Relaxed point defects in Zr4CN (I41md)

Each is one defect in a periodic cell, named by the atoms that it adds and removes. Nearby atoms may have rearranged, and its site needn't be the most stable one. Unless it was free, the lattice is the bulk crystal's, which may come from another functional.

One interstitial He atom (C2HeN2Zr8), relaxed in r2SCAN with the lattice free:
13
Lattice="-3.882 -3.8564 -3.3458 -3.8853 -3.8681 3.363 -3.9152 3.8848 3.3494" pbc="T T T"
N -3.901 -3.835 -1.623
Zr -3.925 -2.256 -0.015
Zr -7.745 -1.495 -0.015
Zr -7.815 -6.132 0.078
Zr -9.364 -3.97 1.728
Zr -6.205 -3.856 1.731
C -3.89 -3.812 1.679
He -9.063 -1.962 1.685
Zr -5.502 0.074 1.673
Zr -2.355 0.155 1.675
N -7.799 -3.813 3.394
Zr -7.754 -1.512 3.411
C -3.916 0.048 3.364
